Relaxed structures: amorphous Hf38Lu38Ta24 oxide

A learned potential made each cell by melting and quenching, and DFT then relaxed it at 0 K.

A cell of the glass, with its volume free (Hf13Lu12O64Ta8), relaxed in r2SCAN+rVV10:
97
Lattice="10.7741 0 0 0 10.7741 0 0 0 10.7741" pbc="T T T"
Lu 0.702 9.096 0.116
O 5.638 0.034 0.247
Hf 0.493 3.328 0.204
O 5.495 2.776 0.309
O 2.731 3.996 0.306
Hf 10.037 6.112 0.277
O 9.167 4.329 0.504
O 8.141 7.034 0.893
O 2.731 9.52 0.882
Hf 6.078 6.395 1.035
Hf 9.248 0.596 1.261
O 7.55 1.859 1.5
O 0.639 5.161 1.466
Lu 2.746 5.967 1.481
Ta 5.406 1.234 1.649
O 4.54 7.721 1.572
O 10.488 7.705 1.565
O 0.198 10.5 1.622
O 3.635 1.804 2.022
O 0.026 2.603 2.004
O 8.141 9.717 2.088
O 4.93 5.489 2.571
Ta 9.069 8.274 2.708
Hf 3.582 9.109 2.664
O 7.505 4.632 3.033
O 5.185 10.5 2.95
O 2.276 7.553 3.103
Lu 0.839 0.927 3.211
O 9.307 0.987 3.398
O 5.805 2.296 3.417
Hf 7.899 2.645 3.407
Lu 0.494 4.244 3.425
O 2.707 4.856 3.43
O 7.753 7.214 3.579
Hf 3.604 2.952 3.716
O 2.481 10.403 3.787
O 10.17 6.126 4.149
O 1.709 2.628 4.167
O 10.015 8.982 4.188
O 9.397 3.715 4.346
Ta 4.374 5.879 4.364
O 4.62 7.941 4.492
Ta 8.326 5.394 4.566
Lu 0.979 7.57 4.78
Lu 5.732 0.6 5.013
O 6.179 5.905 5.049
O 3.791 1.595 5.236
O 7.65 1.722 5.167
O 7.42 9.966 5.236
Hf 9.202 0.145 5.326
O 0.444 0.408 5.295
O 4.325 4.166 5.282
Lu 6.659 8.061 5.319
Hf 2.372 0.115 5.743
O 2.95 6.527 5.685
O 7.693 4.306 6.073
O 8.426 6.868 6.164
O 1.978 8.947 6.157
O 4.366 9.945 6.238
Ta 3.754 8.106 6.569
O 9.259 1.378 6.986
O 5.8 1.676 7.022
Lu 3.913 2.956 7.092
O 0.429 6.68 7.117
O 5.51 7.49 7.099
O 9.663 9.349 7.06
Hf 7.647 2.565 7.171
O 2.203 1.404 7.38
Lu 6.739 5.622 7.588
Ta 9.591 7.58 7.571
O 5.327 4.175 8.285
O 3.099 7.56 8.274
O 2.855 4.497 8.423
O 8.081 4.049 8.557
O 8.014 7.005 8.635
O 7.416 9.828 8.637
Hf 1.72 6.047 8.687
Lu 9.401 0.298 8.789
Lu 5.713 0.393 8.883
O 7.469 1.657 9.095
O 3.731 10.151 9.07
O 0.828 10.39 9.102
Ta 2.402 0.758 9.151
O 3.967 2.083 9.179
O 10.12 7.694 9.516
O 0.265 4.969 9.613
Ta 4.386 4.026 10.037
Hf 7.839 8.474 10.014
Lu 3.895 8.285 10.255
O 9.667 1.894 10.418
Hf 7.71 3.265 10.381
O 6.019 7.903 10.361
O 1.597 1.758 10.479
O 1.815 7.096 10.494
O 6.46 4.89 10.581
O 4.286 5.938 10.581
O 9.214 9.912 10.604

A cell of the glass, with its volume free (Hf13Lu14O67Ta8), relaxed in r2SCAN+rVV10:
102
Lattice="11.139 0 0 0 11.139 0 0 0 11.139" pbc="T T T"
O 3.252 7.722 0.41
Lu 3.045 10.174 0.422
O 5.22 10.381 0.367
O 5.491 5.479 0.667
Lu 2.425 2.412 0.76
O 10.317 7.913 0.883
Hf 1.254 7.268 0.998
O 8.825 1.369 1.125
Lu 6.897 3.714 1.098
O 0.421 2.457 1.313
O 2.415 5.492 1.322
Lu 6.769 0.181 1.474
O 8.342 9.85 1.489
O 1.454 9.303 1.744
O 3.19 0.677 1.835
O 8.943 3.907 1.798
Hf 4.331 6.724 1.792
Lu 8.043 7.787 1.768
Lu 10.442 10.021 1.774
O 5.831 2.098 1.975
O 5.957 7.887 2.006
Ta 10.08 2.392 2.33
O 3.129 3.18 2.638
O 6.857 4.886 2.926
O 1.275 6.865 3.025
O 10.439 0.655 3.055
O 9.081 6.581 3.141
Hf 4.316 1.582 3.233
Hf 2.091 4.888 3.227
O 3.826 8.338 3.168
O 5.604 10.769 3.227
O 3.974 5.555 3.427
O 10.908 3.884 3.537
Hf 8.798 4.761 3.753
Lu 1.781 8.84 3.794
Ta 5.701 8.913 3.756
O 10.704 9.107 3.776
O 7.613 8.821 3.896
O 8.504 2.511 4.103
Hf 5.594 4.958 4.502
O 5.517 2.834 4.647
O 5.96 6.981 4.695
O 3.686 0.554 4.905
Lu 9.279 7.805 4.932
O 2.101 2.733 4.999
Lu 10.404 10.918 4.978
O 1.955 5.425 5.338
O 1.373 10.563 5.264
O 7.413 4.561 5.426
O 9.847 5.508 5.503
O 5.079 9.157 5.547
Ta 7.236 2.423 5.57
Lu 0.346 3.967 5.647
O 7.04 0.59 5.827
O 11.042 1.698 5.834
Ta 2.07 1.119 5.896
O 9.693 9.487 6.264
O 4.878 5.368 6.359
Lu 5.157 11.038 6.591
Hf 5.838 7.414 6.672
O 8.002 7.396 6.674
O 8.623 2.798 6.888
Hf 3.05 5.566 7.044
Lu 8.527 5.225 7.235
O 3.428 1.183 7.289
O 6.128 2.749 7.403
O 3.855 7.497 7.423
O 10.831 3.84 7.69
O 6.27 9.2 7.736
Hf 10.179 1.927 7.756
O 2.258 3.845 7.75
O 1.007 0.982 7.897
Lu 8.455 9.325 7.893
O 6.649 6.021 8.191
O 1.706 6.421 8.431
O 9.633 0.076 8.463
O 5.623 0.469 8.673
Hf 2.478 2.064 8.89
O 9.835 5.725 8.939
Hf 0.674 4.853 9.139
Ta 5.899 2.313 9.202
O 9.989 8.547 9.187
O 4.053 5.612 9.289
O 3.691 9.66 9.303
Lu 0.519 10.337 9.297
Hf 3.18 7.719 9.377
O 9.522 2.32 9.648
Hf 5.717 9.803 9.673
Ta 5.79 5.874 9.872
O 7.732 10.298 9.91
O 4.172 2.517 9.957
O 6.601 4.028 9.986
O 5.395 7.765 9.99
O 1.453 3.327 10.133
O 1.451 8.614 10.187
O 2.088 0.619 10.35
Ta 9.788 7.075 10.299
Ta 8.909 0.699 10.377
O 7.041 1.565 10.59
O 0.269 5.997 10.834
O 8.011 6.802 10.856
O 10.531 10.946 10.945

A cell of the glass, with its volume free (Hf13Lu13O68Ta9), relaxed in r2SCAN+rVV10:
103
Lattice="10.8971 0 0 0 10.8971 0 0 0 10.8971" pbc="T T T"
O 10.468 9.473 0.038
Hf 7.851 2.773 0.262
O 4.154 2.307 0.392
O 6.346 4.135 0.435
Lu 8.508 8.466 0.354
O 3.006 8.648 0.683
Hf 5.154 0.472 0.805
O 3.882 4.858 0.834
O 0.593 0.733 0.88
O 9.101 1.459 1.069
O 1.629 3.06 1.133
Lu 10.731 4.318 1.129
Hf 1.305 9.705 1.08
O 3.003 0.376 1.279
Lu 2.574 6.515 1.337
Ta 7.434 5.634 1.551
O 9.267 6.551 1.622
Ta 4.839 3.611 1.913
O 8.551 4.091 1.855
O 0.899 7.923 1.862
O 8.097 9.736 2.08
O 6.014 2.024 2.233
O 5.444 10.325 2.444
O 0.936 5.409 2.624
O 7.009 7.296 2.602
O 5.994 4.917 2.786
Lu 9.393 0.583 2.991
O 10.719 2.552 3.024
Lu 1.891 1.664 3.05
Hf 10.696 6.929 3.1
O 1.452 10.226 3.11
O 3.594 3.082 3.188
Lu 3.651 9.537 3.22
O 3.656 7.339 3.279
O 10.031 9.126 3.569
Ta 8.091 8.708 3.696
Lu 5.939 0.845 4.145
Lu 5.542 6.511 4.163
O 8.982 6.911 4.305
O 3.459 0.756 4.399
O 7.91 10.543 4.54
O 8.802 2.011 4.748
O 10.772 0.548 4.779
O 3.554 5.156 4.761
O 0.782 7.51 4.812
O 1.56 2.868 4.95
Ta 10.529 2.878 4.901
O 6.884 8.063 5.014
Ta 0.699 9.614 5.005
O 5.004 9.895 5.003
O 2.63 9.06 5.14
O 10.027 4.675 5.226
Hf 2.698 6.899 5.228
O 5.429 2.612 5.272
Hf 3.554 3.247 5.462
O 6.855 5.239 5.522
Ta 8.574 5.822 5.841
O 4.627 7.182 6.015
O 10.118 9.348 6.159
Ta 3.645 10.706 6.244
Hf 9.066 0.428 6.317
O 1.563 10.603 6.567
Lu 6.04 8.967 6.739
O 3.057 1.623 6.863
O 10.602 2.282 6.885
Lu 6.441 3.4 7.008
O 7.704 1.637 7.086
O 2.391 6.264 7.121
O 8.563 7.139 7.142
O 5.35 0.18 7.183
O 4.192 4.218 7.219
O 3.779 9.154 7.447
O 7.852 10.014 7.379
O 8.403 4.58 7.544
Hf 4.492 6.227 7.768
Hf 1.326 1.217 7.956
O 10.353 0.114 8.23
O 0.247 4.937 8.231
O 6.101 7.477 8.323
Lu 9.685 8.878 8.255
Hf 9.831 3.459 8.56
O 5.968 5.021 8.657
O 0.854 8.033 8.73
Hf 6.801 0.573 8.758
O 5.813 2.351 8.77
Hf 7.62 6.235 8.901
Ta 1.397 6.299 8.893
O 2.623 2.597 9.195
O 8.594 1.934 9.392
O 3.344 6.663 9.421
Lu 3.413 9.157 9.488
O 2.005 0.008 9.586
Lu 4.491 3.699 9.608
O 9.145 7.306 9.589
O 0.283 2.169 9.658
O 8.28 10.144 9.861
O 5.124 10.313 9.962
Hf 9.913 0.495 10.299
O 9.119 4.301 10.257
O 1.122 5.734 10.718
O 6.731 1.157 10.79
Ta 2.149 1.739 10.846
O 7.072 6.634 10.883

A cell of the glass, with its volume free (Hf13Lu12O64Ta8), relaxed in r2SCAN+rVV10:
97
Lattice="10.6971 0 0 0 10.6971 0 0 0 10.6971" pbc="T T T"
O 7.496 3.052 0.068
Hf 3.694 5.74 0.082
O 5.585 10.353 0.177
O 3.876 1.64 0.268
Ta 0.536 6.173 0.262
Lu 7.514 0.62 0.361
O 0.416 8.095 0.392
O 8.497 7.171 0.775
O 2.991 9.458 0.844
Hf 2.072 2.411 1.011
Lu 9.363 3.512 1.377
O 2.313 6.609 1.418
Hf 6.531 7.809 1.526
Lu 6.003 3.862 1.619
O 2.915 4.083 1.648
O 5.213 6.112 1.581
Hf 9.435 8.987 1.574
Hf 4.49 0.156 1.729
O 8.955 1.436 1.68
O 7.517 9.556 1.674
O 0.351 10.241 1.943
O 10.642 5.329 1.958
O 6.079 1.598 2.116
O 2.69 1.039 2.388
O 7.876 4.682 2.382
O 4.994 8.885 2.392
O 0.533 2.645 2.456
Hf 3.175 7.94 2.661
O 10.137 7.63 2.803
Hf 9.988 1.044 3.257
O 7.418 7.264 3.283
Lu 1.576 4.57 3.388
Hf 9.19 6.016 3.612
O 9.193 9.925 3.671
O 2.603 9.458 3.834
O 4.638 0.414 3.922
O 5.554 3.626 3.94
O 1.63 7.017 4.034
Hf 6.374 1.668 4.181
O 4.173 7.212 4.229
Lu 0.411 8.888 4.236
Ta 2.652 0.806 4.315
O 8.426 2.013 4.293
O 10.398 4.516 4.445
Lu 6.044 5.933 4.402
O 2.782 2.631 4.628
O 0.786 0.521 4.674
O 2.885 5.034 5.14
O 7.937 5.209 5.133
Lu 8.038 8.89 5.237
O 9.643 7.415 5.258
Lu 4.737 9.195 5.331
O 6.664 10.657 5.492
Lu 9.024 3.575 5.744
O 6.299 7.733 5.66
Hf 4.254 3.655 5.806
Ta 2.456 6.765 5.78
O 5.51 2.054 6.023
O 3.094 0.088 6.165
O 1.267 8.743 6.273
O 5.289 5.25 6.409
O 3.733 7.783 6.766
O 9.269 9.725 6.774
O 1.171 6.197 6.947
O 8.004 1.955 7.184
Lu 10.272 7.602 7.348
Ta 6.237 0.728 7.38
Ta 1.635 10.295 7.353
O 5.567 9.517 7.489
O 0.506 1.142 7.635
O 3.495 3.197 7.561
Lu 5.666 6.997 7.587
O 9.624 3.833 7.862
O 8.043 7.535 7.869
Hf 9.39 0.05 8.463
O 4.619 0.854 8.498
O 6.106 2.686 8.506
O 0.305 9.392 8.649
Ta 7.927 3.197 8.838
O 7.379 0.181 8.851
O 2.583 10.062 8.931
Hf 0.404 2.844 9.007
O 7.425 5.103 9.059
Ta 4.184 2.613 9.236
O 10.018 6.562 9.379
O 4.24 7.075 9.439
Lu 4.547 9.299 9.432
O 9.307 1.922 9.496
Ta 8.097 6.791 9.581
O 2.305 3.124 9.701
O 1.898 5.711 9.828
O 6.513 7.797 10.06
O 4.845 4.118 10.311
O 0.886 1.233 10.425
O 10.584 4.15 10.444
O 9.346 10.025 10.408
Hf 1.171 9.922 10.666

A cell of the glass, with its volume free (Hf13Lu12O64Ta8), relaxed in r2SCAN+rVV10:
97
Lattice="10.875 0 0 0 10.875 0 0 0 10.875" pbc="T T T"
O 5.048 3.834 0.123
O 4.944 6.635 0.13
Hf 0.339 4.864 0.21
O 8.542 8.588 0.209
O 4.647 9.467 0.257
O 10.361 0.335 0.577
O 2.485 10.442 0.754
O 4.926 1.041 0.869
O 9.878 3.593 0.902
O 9.914 6.219 0.855
O 7.318 3.035 1.347
O 1.984 5.126 1.281
Hf 8.217 4.947 1.49
O 0.664 8.666 1.522
Lu 8.979 1.713 1.722
Lu 2.436 7.265 1.914
Lu 9.521 8.063 1.916
Lu 4.006 4.32 1.98
O 6.248 9.751 2.058
Ta 4.26 10.453 2.07
Lu 0.969 10.792 2.262
O 7.955 6.748 2.635
O 6.412 4.828 2.666
O 2.859 0.878 2.782
O 4.183 6.282 2.873
O 3.348 9.008 2.95
O 10.669 1.607 3.017
O 8.934 9.744 3.174
O 7.5 1.263 3.41
O 4.845 2.875 3.438
Hf 6.049 6.778 3.392
O 8.92 3.625 3.521
Hf 6.806 3.119 3.727
O 1.369 6.669 3.719
O 2.509 3.857 3.752
O 4.94 0.126 3.942
Hf 6.861 10.26 3.885
O 0.634 10.154 4.289
Hf 3.279 1.904 4.442
O 5.817 8.502 4.407
Ta 10.375 2.649 4.558
Ta 1.802 5.262 4.778
Ta 9.858 9.573 4.907
O 1.282 1.964 5.112
O 6.325 6 5.198
Lu 3.766 9.161 5.188
O 0.171 4.33 5.264
O 10.16 7.761 5.259
O 8.032 9.868 5.535
O 6.971 3.548 5.746
O 3.105 0.254 5.802
O 9.451 1.714 5.849
O 3.258 5.623 5.845
O 4.376 2.509 6.113
Hf 7.869 5.789 6.434
Lu 4.966 4.592 6.51
O 2.028 8.484 6.537
O 10.541 9.86 6.739
O 5.088 9.717 6.793
Lu 1.23 0.66 6.897
O 0.716 6.04 6.911
O 6.793 0.903 6.96
O 9.136 4.292 7.006
Ta 0.35 8.002 7.01
Hf 4.77 0.776 7.174
Hf 7.916 2.479 7.315
O 8.443 7.44 7.373
Lu 7.114 9.345 7.412
O 1.016 2.873 7.598
Ta 0.024 4.516 7.795
O 6.641 5.439 7.828
O 2.998 1.179 8.228
O 4.324 4.001 8.466
O 4.381 6.597 8.467
O 9.443 2.049 8.67
Hf 2.658 3.104 8.921
O 6.879 3.072 8.943
O 10.847 7.96 8.865
O 8.487 10.097 8.882
O 0.496 0.017 9.009
O 3.086 9.497 9.092
O 5.398 0.703 9.243
O 6.238 8.419 9.237
O 1.396 4.612 9.334
O 9.966 5.266 9.267
Ta 9.638 0.476 9.641
Lu 8.715 7.085 9.586
Hf 5.599 5.259 9.657
Ta 4.221 7.941 9.741
Hf 3.562 0.371 10.128
Lu 1.193 9.128 10.284
O 2.695 2.195 10.604
Hf 6.255 2.222 10.646
O 7.45 5.569 10.631
O 2.504 7.503 10.619
O 7.883 0.887 10.835
Lu 6.818 9.811 10.792
